Relaxed surfaces of KAu (Fm-3m)

Miller indices refer to the conventional cell with roughly a = 6.7 Å. A slab's termination, or an adsorbate's site, needn't be the most stable one. Unless it was free, the lattice is the bulk crystal's, which may come from another functional.

A (100) slab (5 Au and 5 K atoms), relaxed in r2SCAN:
10
Lattice="4.71 0 0 0 4.71 0 0 0 28.8819" pbc="T T F"
K 0 0 7.82
Au 2.355 2.355 7.77
Au 0 0 11.118
K 2.355 2.355 11.094
K 0 0 14.441
Au 2.355 2.355 14.441
Au 0 0 17.764
K 2.355 2.355 17.787
K 0 0 21.062
Au 2.355 2.355 21.112

A (110) slab (14 Au and 14 K atoms), relaxed in r2SCAN:
28
Lattice="6.661 0 0 0 9.42 0 0 0 32.045" pbc="T T F"
Au 3.33 0.016 7.801
K 0 0.019 7.92
Au 0 7.065 10.138
K 3.33 7.159 10.141
K 3.33 2.264 10.171
Au 0 2.351 10.181
Au 3.33 4.728 12.408
K 0 4.73 12.458
K 0 9.398 12.499
Au 3.33 9.404 12.561
Au 0 2.382 14.819
K 3.33 2.391 14.827
Au 0 7.036 14.872
K 3.33 7.031 14.87
K 0 0.034 17.175
Au 3.33 0.029 17.173
K 0 4.674 17.218
Au 3.33 4.683 17.226
Au 0 7.081 19.484
K 3.33 7.087 19.546
Au 0 2.337 19.637
K 3.33 2.335 19.587
Au 3.33 0 21.907
Au 3.33 4.714 21.864
K 0 4.801 21.874
K 0 9.326 21.904
K 3.33 7.046 24.125
Au 0 7.049 24.244

A (210) slab (11 Au and 11 K atoms), relaxed in r2SCAN:
22
Lattice="6.661 0 0 -3.3305 7.4472 0 0 0 30.4544" pbc="T T F"
Au 3.33 0.031 7.771
K 0 0.12 7.858
K 3.33 2.895 9.309
Au 0 2.996 9.312
Au 3.33 5.916 10.711
K 0 5.971 10.697
K 0 1.48 12.244
Au 3.33 1.468 12.276
Au 0 4.481 13.707
K 3.33 4.461 13.747
Au 0 0 15.227
K 3.33 0 15.227
K 0 2.986 16.708
Au 3.33 2.966 16.748
Au 0 5.979 18.179
K 3.33 5.967 18.21
Au 0 1.532 19.744
K 3.33 1.477 19.758
Au 3.33 4.451 21.142
K 0 4.552 21.145
K 3.33 7.327 22.596
Au 0 7.416 22.683

A (311) slab (16 Au and 16 K atoms), relaxed in r2SCAN:
32
Lattice="8.158 0 0 2.7193 9.019 0 0 0 31.6268" pbc="T T F"
Au 8.411 5.037 7.827
K 1.519 2.287 8.786
K 2.92 6.346 8.879
Au 5.33 8.357 9.761
Au 4.233 3.599 9.981
K 6.872 5.423 10.635
K 5.372 0.742 10.936
Au 8.114 2.459 11.693
Au 9.574 6.969 11.822
K 2.712 4.06 12.841
K 4.085 8.662 12.796
Au 5.456 5.773 13.698
Au 4.073 1.207 13.921
K 6.809 2.913 14.717
K 8.148 7.342 14.874
Au 8.138 0.043 15.783
Au 1.379 4.466 15.844
K 4.089 6.187 16.752
K 2.709 1.596 16.91
Au 5.445 3.302 17.706
Au 6.781 7.756 17.929
K 6.806 0.449 18.786
K 8.152 4.867 18.831
Au 2.663 6.559 19.805
Au 1.404 2.05 19.934
K 4.145 3.767 20.691
K 5.365 8.106 20.992
Au 5.285 0.911 21.646
Au 6.907 5.172 21.866
K 9.317 7.182 22.748
K 7.999 2.223 22.841
Au 3.826 8.492 23.799
